Relaxed structures from a DFT study of the reaction Ga* + MoF6(g) → [1 Mo in Ga's place, with 3 F adsorbed]* + GaF3(g) at a top Ga atom (originally bonded to 3 O) on bare β-Ga2O3(010)

They can include metastable forms and reference structures, such as a clean host or a free molecule. Learned potentials proposed many of the starting structures, and made any amorphous part.

A slab (F3Ga47MoO72), relaxed in r2SCAN+rVV10 with the first 40 atoms held:
123
Lattice="11.595 0 0 -2.9132 11.8541 0 0 0 27.5" pbc="T T F"
O 1.456 0.069 6.014
O 7.253 0.069 6.014
O 1.499 3.641 6.036
O 7.296 3.641 6.036
O 4.134 3.983 6
O 9.931 3.983 6
O -1.263 7.878 6
O 4.535 7.878 6
O 1.372 8.219 6.035
O 7.17 8.219 6.035
O 1.416 11.791 6.014
O 7.213 11.791 6.014
Ga 1.415 1.8 6.404
Ga 7.213 1.8 6.404
Ga -0.049 4.481 6.366
Ga 5.748 4.481 6.366
Ga 2.92 7.38 6.366
Ga 8.718 7.38 6.366
Ga 1.456 10.06 6.404
Ga 7.253 10.06 6.404
Ga 4.34 0.983 7.488
Ga 10.137 0.983 7.488
Ga 3.006 4.064 7.471
Ga 8.803 4.064 7.471
Ga -0.135 7.796 7.471
Ga 5.663 7.796 7.471
Ga -1.469 10.877 7.488
Ga 4.329 10.877 7.488
O 0.099 5.854 7.574
O 5.896 5.854 7.574
O 2.772 6.006 7.574
O 8.57 6.006 7.574
O 0.068 2.008 7.723
O 5.866 2.008 7.723
O 2.818 2.07 7.684
O 8.616 2.07 7.684
O 0.053 9.79 7.684
O 5.85 9.79 7.684
O 2.803 9.852 7.722
O 8.6 9.852 7.722
O 4.204 4.09 9.015
O -1.318 7.792 9.043
O 4.315 0.017 9.136
O 10.085 0.009 9.108
O 1.55 3.865 9.133
O 7.379 3.884 9.104
O 9.988 4.082 9.051
O 4.458 7.791 9.052
O 1.3 7.991 9.127
O 7.1 7.995 9.144
O -1.41 11.842 9.1
O 4.374 11.825 9.129
Ga 7.14 1.889 9.196
Ga 0.015 4.919 9.195
Ga 5.823 4.922 9.177
Ga 2.844 6.933 9.192
Ga 8.649 6.962 9.19
Ga 1.547 9.969 9.222
Ga 7.329 9.962 9.247
Ga 1.327 1.885 9.285
Ga 3.022 3.99 10.488
Ga 8.813 4.082 10.529
Ga -0.156 7.81 10.53
O 8.557 2.045 10.649
O 2.799 2.066 10.595
Ga 5.614 7.847 10.557
O 5.878 9.76 10.635
Ga 4.361 10.779 10.635
Ga 4.314 1.027 10.693
Ga 10.096 0.969 10.672
O 5.922 1.916 10.657
O 0.049 5.921 10.709
O 2.81 5.905 10.685
O 5.871 5.958 10.668
O 8.627 5.991 10.72
O 0.128 9.8 10.678
O 2.747 9.956 10.744
O 8.614 9.969 10.692
Ga -1.395 10.903 10.659
O 0.118 1.803 10.782
O 7.323 3.948 12.003
O 4.201 3.978 11.972
O 10.036 3.957 12.038
Ga 7.127 2.064 12.107
O 4.519 7.813 12.139
O -1.36 7.903 12.065
O 1.451 7.968 12.115
O 1.619 0.009 12.247
O 7.162 0.068 12.246
O 1.39 3.768 12.224
Ga 5.738 4.934 12.227
Ga 1.489 9.914 12.199
O 6.974 11.726 12.188
O 4.356 0.003 12.313
Ga -0.035 4.963 12.332
Ga 2.945 6.846 12.305
Ga 8.701 6.899 12.368
O 7.226 8.113 12.374
Ga 7.751 9.965 12.352
Ga 1.043 1.861 12.515
F 5.619 2.251 13.338
Ga 2.921 4.071 13.354
Ga 8.719 4.086 13.365
Ga -0.006 7.733 13.369
Ga 5.772 7.539 13.54
O 8.417 2.242 13.619
Ga 9.788 0.943 13.732
O 0.217 9.556 13.665
O 3.289 9.783 13.668
Ga -1.223 10.742 13.75
O 2.787 2.297 13.791
O 2.897 5.802 13.768
O 5.871 5.786 13.777
O 8.713 5.806 13.805
O 0.018 6.018 13.795
Ga 4.095 1.047 13.857
O -0.197 1.684 13.87
O 8.731 10.079 13.88
Mo 3.951 11.346 13.978
O 5.588 11.552 14.655
F 5.688 8.787 14.76
F -0.153 11.826 14.841
O 5.582 0.336 14.881

A slab (F3Ga47MoO72), relaxed in r2SCAN+rVV10 with the first 40 atoms held:
123
Lattice="11.595 0 0 -2.9132 11.8541 0 0 0 27.5" pbc="T T F"
O 1.456 0.069 6.014
O 7.253 0.069 6.014
O 1.499 3.641 6.036
O 7.296 3.641 6.036
O 4.134 3.983 6
O 9.931 3.983 6
O -1.263 7.878 6
O 4.535 7.878 6
O 1.372 8.219 6.035
O 7.17 8.219 6.035
O 1.416 11.791 6.014
O 7.213 11.791 6.014
Ga 1.415 1.8 6.404
Ga 7.213 1.8 6.404
Ga -0.049 4.481 6.366
Ga 5.748 4.481 6.366
Ga 2.92 7.38 6.366
Ga 8.718 7.38 6.366
Ga 1.456 10.06 6.404
Ga 7.253 10.06 6.404
Ga 4.34 0.983 7.488
Ga 10.137 0.983 7.488
Ga 3.006 4.064 7.471
Ga 8.803 4.064 7.471
Ga -0.135 7.796 7.471
Ga 5.663 7.796 7.471
Ga -1.469 10.877 7.488
Ga 4.329 10.877 7.488
O 0.099 5.854 7.574
O 5.896 5.854 7.574
O 2.772 6.006 7.574
O 8.57 6.006 7.574
O 0.068 2.008 7.723
O 5.866 2.008 7.723
O 2.818 2.07 7.684
O 8.616 2.07 7.684
O 0.053 9.79 7.684
O 5.85 9.79 7.684
O 2.803 9.852 7.722
O 8.6 9.852 7.722
O 4.214 4.08 9.025
O 9.992 4.091 9.043
O -1.324 7.787 9.04
O 4.317 0.019 9.118
O 10.093 0.002 9.089
O 1.564 3.874 9.121
O 7.374 3.878 9.113
O 4.459 7.78 9.056
O 1.306 7.982 9.128
O 7.087 7.992 9.145
O -1.413 11.845 9.104
Ga 7.127 1.874 9.192
Ga 0.025 4.919 9.191
Ga 5.825 4.929 9.182
Ga 2.847 6.921 9.2
Ga 8.643 6.965 9.189
Ga 1.566 9.967 9.23
Ga 7.317 9.956 9.236
O 4.378 11.816 9.158
Ga 1.344 1.892 9.269
Ga 3.039 3.976 10.503
Ga 8.814 4.088 10.511
Ga -0.159 7.823 10.525
Ga 10.132 0.975 10.63
O 2.802 2.071 10.584
O 8.597 2.058 10.608
Ga 5.601 7.858 10.57
Ga 4.323 1.039 10.656
O 5.938 1.914 10.707
O 0.045 5.928 10.701
O 2.828 5.88 10.697
O 5.841 5.949 10.685
O 8.585 5.981 10.717
O 0.121 9.792 10.665
O 5.887 9.777 10.675
O 2.751 9.969 10.735
O 8.604 9.956 10.673
Ga -1.399 10.889 10.656
O 0.125 1.846 10.754
Ga 4.361 10.846 10.76
O 4.229 3.88 12.039
O 10.01 3.976 12.026
Ga 7.303 1.93 12.054
O 7.265 3.862 12.052
O 4.466 7.833 12.127
O -1.389 7.894 12.05
O 1.425 7.968 12.111
O 6.997 11.776 12.142
O 4.219 0.009 12.227
O 1.377 3.785 12.203
Ga 5.733 4.923 12.236
Ga 1.53 9.924 12.21
O 1.546 0 12.255
O 7.159 0.072 12.323
Ga -0.057 4.974 12.318
Ga 2.911 6.85 12.303
O 7.165 8.091 12.344
Ga 7.633 9.97 12.277
Ga 8.663 6.912 12.357
Ga 0.996 1.876 12.497
Ga 2.883 4.076 13.353
Ga 8.692 4.1 13.359
Ga -0.037 7.732 13.356
Ga 5.709 7.557 13.526
O 8.431 2.272 13.631
O 0.153 9.554 13.644
O 3.072 9.986 13.553
Ga 9.787 0.95 13.714
Ga -1.337 10.659 13.701
Ga 3.85 0.923 13.779
O 2.71 2.297 13.786
O 2.886 5.802 13.765
O 5.836 5.806 13.776
O 8.676 5.82 13.793
O -0.001 6.017 13.788
O 8.608 10.04 13.83
O -0.215 1.722 13.864
Mo 3.868 11.36 14.294
O 5.624 0.909 14.409
O 5.627 11.614 14.544
F 5.498 8.879 14.66
F -0.251 11.763 14.843
F 3.567 10.845 16.038

A slab (F3Ga47MoO72), relaxed in r2SCAN+rVV10 with the first 40 atoms held:
123
Lattice="11.595 0 0 -2.9132 11.8541 0 0 0 27.5" pbc="T T F"
O 1.456 0.069 6.014
O 7.253 0.069 6.014
O 1.499 3.641 6.036
O 7.296 3.641 6.036
O 4.134 3.983 6
O 9.931 3.983 6
O -1.263 7.878 6
O 4.535 7.878 6
O 1.372 8.219 6.035
O 7.17 8.219 6.035
O 1.416 11.791 6.014
O 7.213 11.791 6.014
Ga 1.415 1.8 6.404
Ga 7.213 1.8 6.404
Ga -0.049 4.481 6.366
Ga 5.748 4.481 6.366
Ga 2.92 7.38 6.366
Ga 8.718 7.38 6.366
Ga 1.456 10.06 6.404
Ga 7.253 10.06 6.404
Ga 4.34 0.983 7.488
Ga 10.137 0.983 7.488
Ga 3.006 4.064 7.471
Ga 8.803 4.064 7.471
Ga -0.135 7.796 7.471
Ga 5.663 7.796 7.471
Ga -1.469 10.877 7.488
Ga 4.329 10.877 7.488
O 0.099 5.854 7.574
O 5.896 5.854 7.574
O 2.772 6.006 7.574
O 8.57 6.006 7.574
O 0.068 2.008 7.723
O 5.866 2.008 7.723
O 2.818 2.07 7.684
O 8.616 2.07 7.684
O 0.053 9.79 7.684
O 5.85 9.79 7.684
O 2.803 9.852 7.722
O 8.6 9.852 7.722
O 4.214 4.08 9.025
O 9.992 4.091 9.043
O -1.324 7.787 9.04
O 4.317 0.019 9.118
O 10.093 0.002 9.089
O 1.564 3.874 9.121
O 7.374 3.878 9.113
O 4.459 7.78 9.056
O 1.306 7.982 9.128
O 7.087 7.991 9.145
O -1.413 11.845 9.103
Ga 7.127 1.874 9.192
Ga 0.025 4.919 9.191
Ga 5.825 4.929 9.182
Ga 2.847 6.921 9.2
Ga 8.643 6.965 9.189
Ga 1.566 9.967 9.23
Ga 7.317 9.956 9.236
O 4.378 11.816 9.158
Ga 1.344 1.892 9.269
Ga 3.039 3.976 10.503
Ga 8.814 4.088 10.511
Ga -0.16 7.823 10.525
Ga 10.133 0.975 10.63
O 2.802 2.071 10.584
O 8.597 2.058 10.608
Ga 5.601 7.858 10.569
Ga 4.324 1.039 10.656
O 5.939 1.914 10.707
O 0.045 5.928 10.701
O 2.827 5.88 10.697
O 5.842 5.95 10.685
O 8.585 5.981 10.717
O 0.121 9.791 10.665
O 5.887 9.777 10.675
O 2.751 9.969 10.735
O 8.604 9.956 10.673
Ga -1.399 10.889 10.656
O 0.125 1.846 10.754
Ga 4.361 10.846 10.76
O 4.23 3.88 12.039
O 10.01 3.976 12.025
Ga 7.303 1.93 12.054
O 7.265 3.862 12.052
O 4.467 7.834 12.127
O -1.389 7.894 12.05
O 1.425 7.968 12.112
O 6.997 11.776 12.142
O 4.219 0.009 12.227
O 1.377 3.785 12.203
Ga 5.733 4.923 12.236
Ga 1.53 9.924 12.21
O 1.546 0 12.255
O 7.159 0.072 12.323
Ga -0.057 4.974 12.318
Ga 2.911 6.85 12.303
O 7.165 8.091 12.345
Ga 7.634 9.97 12.277
Ga 8.663 6.912 12.357
Ga 0.997 1.876 12.497
Ga 2.883 4.076 13.353
Ga 8.692 4.1 13.359
Ga -0.037 7.732 13.356
Ga 5.709 7.557 13.526
O 8.431 2.272 13.631
O 0.153 9.554 13.645
O 3.073 9.986 13.553
Ga 9.787 0.95 13.714
Ga -1.337 10.659 13.701
Ga 3.85 0.923 13.779
O 2.71 2.297 13.785
O 2.886 5.802 13.765
O 5.838 5.807 13.776
O 8.676 5.82 13.793
O 0 6.017 13.788
O 8.608 10.04 13.83
O -0.214 1.722 13.864
Mo 3.868 11.36 14.294
O 5.624 0.909 14.409
O 5.627 11.614 14.544
F 5.498 8.879 14.659
F -0.25 11.763 14.843
F 3.567 10.846 16.038

A slab (F3Ga47MoO72), relaxed in r2SCAN+rVV10 with the first 40 atoms held:
123
Lattice="11.595 0 0 -2.9132 11.8541 0 0 0 27.5" pbc="T T F"
O 1.456 0.069 6.014
O 7.253 0.069 6.014
O 1.499 3.641 6.036
O 7.296 3.641 6.036
O 4.134 3.983 6
O 9.931 3.983 6
O -1.263 7.878 6
O 4.535 7.878 6
O 1.372 8.219 6.035
O 7.17 8.219 6.035
O 1.416 11.791 6.014
O 7.213 11.791 6.014
Ga 1.415 1.8 6.404
Ga 7.213 1.8 6.404
Ga -0.049 4.481 6.366
Ga 5.748 4.481 6.366
Ga 2.92 7.38 6.366
Ga 8.718 7.38 6.366
Ga 1.456 10.06 6.404
Ga 7.253 10.06 6.404
Ga 4.34 0.983 7.488
Ga 10.137 0.983 7.488
Ga 3.006 4.064 7.471
Ga 8.803 4.064 7.471
Ga -0.135 7.796 7.471
Ga 5.663 7.796 7.471
Ga -1.469 10.877 7.488
Ga 4.329 10.877 7.488
O 0.099 5.854 7.574
O 5.896 5.854 7.574
O 2.772 6.006 7.574
O 8.57 6.006 7.574
O 0.068 2.008 7.723
O 5.866 2.008 7.723
O 2.818 2.07 7.684
O 8.616 2.07 7.684
O 0.053 9.79 7.684
O 5.85 9.79 7.684
O 2.803 9.852 7.722
O 8.6 9.852 7.722
O 4.204 4.078 9.039
O -1.333 7.79 9.039
O 4.44 7.785 9.02
O 1.503 0.002 9.097
O 4.308 0.02 9.106
O 10.101 0.013 9.098
O 1.557 3.882 9.108
O 7.345 3.859 9.147
O 9.963 4.086 9.057
O 1.291 7.989 9.113
O 7.091 7.988 9.138
Ga 7.132 1.865 9.239
Ga 0.002 4.912 9.188
Ga 5.811 4.936 9.192
Ga 2.825 6.932 9.182
Ga 8.645 6.95 9.198
Ga 1.561 9.969 9.225
Ga 7.329 9.966 9.247
O 4.383 11.813 9.157
Ga 1.34 1.902 9.256
Ga 3.005 3.999 10.512
Ga 8.777 4.051 10.536
Ga -0.164 7.838 10.522
Ga 5.585 7.874 10.499
Ga 4.317 1.033 10.633
Ga 10.127 0.999 10.636
O 2.8 2.079 10.596
O 5.893 9.772 10.636
O 0.124 1.884 10.733
O 8.561 2.03 10.681
O 0.027 5.941 10.68
O 2.826 5.907 10.68
O 5.838 5.974 10.692
O 8.563 5.968 10.728
O 0.124 9.806 10.661
O 2.746 9.975 10.716
O 8.637 9.956 10.674
Ga 4.365 10.82 10.736
Ga -1.379 10.911 10.652
O 5.98 1.787 10.788
O 4.22 3.931 12.037
O 10.001 3.988 12.025
O -1.4 7.9 12.044
O 7.228 3.839 12.094
O 1.409 3.862 12.122
O 4.441 7.886 12.055
O 1.39 7.973 12.077
O 1.574 0.037 12.246
O 4.246 0.024 12.209
Ga 7.206 1.859 12.248
Ga 1.538 9.939 12.223
O 7.125 11.804 12.163
Ga 5.739 4.941 12.254
Ga -0.072 4.992 12.294
Ga 2.888 6.888 12.267
Ga 7.776 10.019 12.329
Ga 1.051 1.935 12.441
Ga 8.667 6.909 12.359
O 7.224 8.164 12.404
O 4.439 11.73 12.444
Ga 2.868 4.152 13.34
Ga 8.681 4.105 13.358
Ga 5.702 7.629 13.413
Ga -0.053 7.744 13.351
O 2.931 10.012 13.535
Ga 3.91 1.097 13.634
Ga 9.905 1.057 13.704
O 8.471 2.289 13.653
O 0.158 9.55 13.657
Ga -1.235 10.744 13.726
F 5.644 1.705 13.815
O -0.128 1.87 13.832
O 2.671 2.376 13.755
O 8.652 5.824 13.799
O 2.887 5.877 13.757
O 5.812 5.905 13.767
O -0.01 6.024 13.774
O 8.715 10.103 13.895
Mo 4.449 10.717 14.193
O 5.353 9.195 14.362
O 5.894 11.735 14.615
F -0.024 11.846 14.779
F 3.605 11.191 15.753

A slab (F3Ga47MoO72), relaxed in r2SCAN+rVV10 with the first 40 atoms held:
123
Lattice="11.595 0 0 -2.9132 11.8541 0 0 0 27.5" pbc="T T F"
O 1.456 0.069 6.014
O 7.253 0.069 6.014
O 1.499 3.641 6.036
O 7.296 3.641 6.036
O 4.134 3.983 6
O 9.931 3.983 6
O -1.263 7.878 6
O 4.535 7.878 6
O 1.372 8.219 6.035
O 7.17 8.219 6.035
O 1.416 11.791 6.014
O 7.213 11.791 6.014
Ga 1.415 1.8 6.404
Ga 7.213 1.8 6.404
Ga -0.049 4.481 6.366
Ga 5.748 4.481 6.366
Ga 2.92 7.38 6.366
Ga 8.718 7.38 6.366
Ga 1.456 10.06 6.404
Ga 7.253 10.06 6.404
Ga 4.34 0.983 7.488
Ga 10.137 0.983 7.488
Ga 3.006 4.064 7.471
Ga 8.803 4.064 7.471
Ga -0.135 7.796 7.471
Ga 5.663 7.796 7.471
Ga -1.469 10.877 7.488
Ga 4.329 10.877 7.488
O 0.099 5.854 7.574
O 5.896 5.854 7.574
O 2.772 6.006 7.574
O 8.57 6.006 7.574
O 0.068 2.008 7.723
O 5.866 2.008 7.723
O 2.818 2.07 7.684
O 8.616 2.07 7.684
O 0.053 9.79 7.684
O 5.85 9.79 7.684
O 2.803 9.852 7.722
O 8.6 9.852 7.722
O 4.203 4.075 9.039
O -1.333 7.788 9.041
O 4.442 7.789 9.019
O 1.507 0.004 9.093
O 4.304 0.021 9.11
O 10.103 0.013 9.099
O 1.56 3.878 9.111
O 7.346 3.861 9.148
O 9.96 4.085 9.059
O 1.288 7.988 9.106
O 7.094 7.992 9.144
Ga 7.134 1.867 9.239
Ga 0.002 4.906 9.185
Ga 5.81 4.933 9.192
Ga 2.827 6.937 9.179
Ga 8.644 6.947 9.204
Ga 1.555 9.967 9.212
Ga 7.325 9.966 9.25
O 4.382 11.813 9.158
Ga 1.345 1.903 9.252
Ga 3.01 4.007 10.517
Ga 8.777 4.055 10.543
Ga -0.165 7.822 10.526
Ga 5.585 7.871 10.506
Ga 4.321 1.025 10.645
Ga 10.125 1.003 10.636
O 2.802 2.075 10.613
O 5.888 9.773 10.635
Ga -1.384 10.915 10.646
O 0.133 1.873 10.73
O 8.558 2.029 10.685
O 0.021 5.929 10.679
O 2.825 5.915 10.675
O 5.851 5.976 10.684
O 8.565 5.973 10.741
O 0.118 9.808 10.654
O 2.739 9.979 10.704
O 8.635 9.963 10.678
Ga 4.362 10.816 10.733
O 5.974 1.798 10.778
O 4.235 3.955 12.028
O 10.013 3.974 12.026
O 1.37 7.956 12.042
O 7.24 3.847 12.104
O 1.434 3.87 12.114
O -1.407 7.899 12.052
O 4.454 7.882 12.052
O 1.613 0.039 12.237
O 4.301 0.011 12.238
Ga 1.502 9.923 12.177
O 7.112 11.799 12.162
Ga 7.179 1.881 12.254
Ga -0.061 4.985 12.297
Ga 5.752 4.968 12.262
Ga 2.894 6.9 12.263
Ga 7.803 10.019 12.344
Ga 1.105 1.941 12.415
Ga 8.653 6.912 12.382
O 7.222 8.186 12.448
O 4.382 11.732 12.463
Ga 2.893 4.164 13.34
Ga -0.05 7.738 13.347
Ga 8.699 4.09 13.364
F 2.937 9.766 13.407
Ga 5.674 7.673 13.468
Ga 3.96 1.111 13.645
O 8.494 2.259 13.648
O 0.187 9.55 13.643
Ga 9.967 1.075 13.687
F 5.657 1.853 13.725
O 2.71 2.381 13.745
Ga -1.196 10.759 13.729
O -0.073 1.889 13.81
O 8.673 5.808 13.808
O 2.891 5.889 13.753
O 5.832 5.935 13.765
O 0.003 6.02 13.774
O 8.753 10.129 13.899
Mo 4.591 10.82 14.208
O 5.218 9.138 14.484
O 6.074 11.694 14.675
F 2.932 -0.001 14.78
O 3.52 11.314 15.4

A slab (F3Ga47MoO72), relaxed in r2SCAN+rVV10 with the first 40 atoms held:
123
Lattice="11.595 0 0 -2.9132 11.8541 0 0 0 27.5" pbc="T T F"
O 1.456 0.069 6.014
O 7.253 0.069 6.014
O 1.499 3.641 6.036
O 7.296 3.641 6.036
O 4.134 3.983 6
O 9.931 3.983 6
O -1.263 7.878 6
O 4.535 7.878 6
O 1.372 8.219 6.035
O 7.17 8.219 6.035
O 1.416 11.791 6.014
O 7.213 11.791 6.014
Ga 1.415 1.8 6.404
Ga 7.213 1.8 6.404
Ga -0.049 4.481 6.366
Ga 5.748 4.481 6.366
Ga 2.92 7.38 6.366
Ga 8.718 7.38 6.366
Ga 1.456 10.06 6.404
Ga 7.253 10.06 6.404
Ga 4.34 0.983 7.488
Ga 10.137 0.983 7.488
Ga 3.006 4.064 7.471
Ga 8.803 4.064 7.471
Ga -0.135 7.796 7.471
Ga 5.663 7.796 7.471
Ga -1.469 10.877 7.488
Ga 4.329 10.877 7.488
O 0.099 5.854 7.574
O 5.896 5.854 7.574
O 2.772 6.006 7.574
O 8.57 6.006 7.574
O 0.068 2.008 7.723
O 5.866 2.008 7.723
O 2.818 2.07 7.684
O 8.616 2.07 7.684
O 0.053 9.79 7.684
O 5.85 9.79 7.684
O 2.803 9.852 7.722
O 8.6 9.852 7.722
O 4.203 4.079 9.042
O -1.332 7.786 9.04
O 4.448 7.788 9.029
O 1.507 0.004 9.095
O 4.305 0.019 9.107
O 10.099 0.012 9.095
O 1.562 3.88 9.108
O 7.343 3.862 9.149
O 9.962 4.079 9.056
O 1.292 7.989 9.11
O 7.095 7.99 9.145
Ga 7.129 1.872 9.24
Ga 0.003 4.903 9.183
Ga 5.809 4.939 9.196
Ga 2.832 6.937 9.181
Ga 8.645 6.946 9.202
Ga 1.556 9.966 9.219
Ga 7.328 9.964 9.247
O 4.38 11.818 9.151
Ga 1.345 1.904 9.251
Ga 3.008 4.01 10.519
Ga 8.779 4.047 10.539
Ga -0.165 7.818 10.525
Ga 5.592 7.872 10.521
Ga 4.315 1.026 10.639
Ga 10.122 1.007 10.625
O 2.799 2.078 10.611
O 5.888 9.777 10.638
Ga -1.39 10.913 10.649
O 0.127 1.881 10.724
O 8.553 2.033 10.683
O 0.017 5.923 10.678
O 2.828 5.919 10.68
O 5.843 5.975 10.696
O 8.56 5.959 10.729
O 0.115 9.806 10.657
O 2.739 9.982 10.72
O 8.63 9.962 10.676
Ga 4.363 10.821 10.719
O 5.97 1.795 10.777
O 4.226 3.955 12.037
O 10.003 3.966 12.031
O -1.414 7.883 12.039
O 1.359 7.951 12.048
O 7.226 3.839 12.12
O 1.427 3.872 12.109
O 4.447 7.9 12.072
O 7.111 11.804 12.148
O 1.599 0.042 12.239
O 4.282 0.012 12.227
Ga 1.483 9.916 12.193
Ga 7.165 1.878 12.262
Ga -0.071 4.981 12.296
Ga 5.744 4.968 12.275
Ga 2.891 6.904 12.269
Ga 7.768 10.013 12.332
Ga 1.092 1.945 12.413
Ga 8.648 6.897 12.367
O 7.215 8.162 12.399
O 4.417 11.745 12.448
Ga 2.878 4.168 13.343
Ga -0.072 7.728 13.349
Ga 8.69 4.079 13.37
Ga 5.697 7.682 13.472
O 2.865 9.839 13.525
Ga 3.926 1.11 13.63
O 0.139 9.538 13.642
Ga 9.955 1.08 13.655
F 5.636 1.827 13.721
O 8.48 2.242 13.661
O 2.689 2.387 13.75
Ga -1.233 10.753 13.725
O -0.087 1.894 13.806
O 8.658 5.801 13.8
O 2.878 5.892 13.758
O 5.816 5.943 13.775
O -0.014 6.011 13.776
O 8.722 10.109 13.882
Mo 4.311 10.66 14.094
O 5.369 9.213 14.443
F 6.195 11.656 14.652
F -0.002 11.846 14.769
O 3.74 11.434 15.467

A slab (F3Ga47MoO72), relaxed in r2SCAN+rVV10 with the first 40 atoms held:
123
Lattice="11.595 0 0 -2.9132 11.8541 0 0 0 27.5" pbc="T T F"
O 1.456 0.069 6.014
O 7.253 0.069 6.014
O 1.499 3.641 6.036
O 7.296 3.641 6.036
O 4.134 3.983 6
O 9.931 3.983 6
O -1.263 7.878 6
O 4.535 7.878 6
O 1.372 8.219 6.035
O 7.17 8.219 6.035
O 1.416 11.791 6.014
O 7.213 11.791 6.014
Ga 1.415 1.8 6.404
Ga 7.213 1.8 6.404
Ga -0.049 4.481 6.366
Ga 5.748 4.481 6.366
Ga 2.92 7.38 6.366
Ga 8.718 7.38 6.366
Ga 1.456 10.06 6.404
Ga 7.253 10.06 6.404
Ga 4.34 0.983 7.488
Ga 10.137 0.983 7.488
Ga 3.006 4.064 7.471
Ga 8.803 4.064 7.471
Ga -0.135 7.796 7.471
Ga 5.663 7.796 7.471
Ga -1.469 10.877 7.488
Ga 4.329 10.877 7.488
O 0.099 5.854 7.574
O 5.896 5.854 7.574
O 2.772 6.006 7.574
O 8.57 6.006 7.574
O 0.068 2.008 7.723
O 5.866 2.008 7.723
O 2.818 2.07 7.684
O 8.616 2.07 7.684
O 0.053 9.79 7.684
O 5.85 9.79 7.684
O 2.803 9.852 7.722
O 8.6 9.852 7.722
O 4.201 4.088 9.032
O -1.332 7.788 9.036
O 4.448 7.783 9.048
O 4.322 0.005 9.102
O 10.092 0.003 9.104
O 1.548 3.879 9.13
O 7.366 3.884 9.12
O 9.978 4.104 9.058
O 1.3 7.983 9.126
O 7.101 7.98 9.148
O -1.41 11.85 9.104
O 4.38 11.833 9.114
Ga 7.139 1.891 9.219
Ga 0.011 4.935 9.199
Ga 5.816 4.928 9.181
Ga 2.834 6.921 9.196
Ga 8.649 6.941 9.201
Ga 1.551 9.956 9.247
Ga 1.321 1.894 9.277
Ga 7.358 9.954 9.253
Ga 3.012 3.984 10.506
Ga 8.797 4.065 10.534
Ga 5.603 7.844 10.536
Ga -0.177 7.862 10.522
Ga 4.318 1.035 10.612
O 2.801 2.072 10.575
O 5.911 9.739 10.624
Ga 4.395 10.752 10.593
Ga 10.092 0.976 10.657
O 5.928 1.903 10.715
O 8.557 2.056 10.652
O 2.839 5.901 10.704
O 0.048 5.967 10.698
O 5.843 5.952 10.688
O 8.591 5.983 10.747
O 0.136 9.795 10.663
O 2.774 9.965 10.738
O 8.652 9.957 10.694
Ga -1.356 10.911 10.667
O 0.105 1.834 10.763
O 4.2 3.9 12.036
O 10.016 3.976 12.031
F 7.302 0.05 12.084
O 7.259 3.882 12.058
O -1.359 7.908 12.078
O 4.526 7.854 12.139
O 4.299 0.019 12.198
Ga 7.125 1.971 12.184
O 1.362 3.823 12.165
Ga 5.718 4.915 12.239
O 1.505 8.02 12.154
O 7.032 11.732 12.16
O 1.604 0.043 12.265
Ga -0.073 5.008 12.31
Ga 2.954 6.872 12.303
Ga 1.701 9.959 12.341
Ga 8.709 6.897 12.397
Ga 7.801 9.995 12.355
Ga 0.956 1.907 12.507
O 7.254 8.146 12.473
Ga 2.843 4.123 13.345
Ga 8.697 4.063 13.365
Ga 0.023 7.765 13.358
Ga 5.772 7.531 13.529
Ga 3.904 1.115 13.591
O 8.404 2.228 13.611
Ga 9.758 0.916 13.729
F 5.635 1.806 13.673
O 0.237 9.572 13.681
O 3.121 10.172 13.669
Ga -1.184 10.74 13.737
O 2.633 2.353 13.779
O 2.928 5.839 13.776
O 5.878 5.786 13.778
O 8.715 5.782 13.817
O 0.04 6.044 13.78
O -0.262 1.745 13.857
O 8.761 10.112 13.905
O 5.743 11.539 14.62
F 0.036 11.851 14.778
O 5.343 8.7 14.858
Mo 4.465 10.284 14.859
O 3.793 10.514 16.381
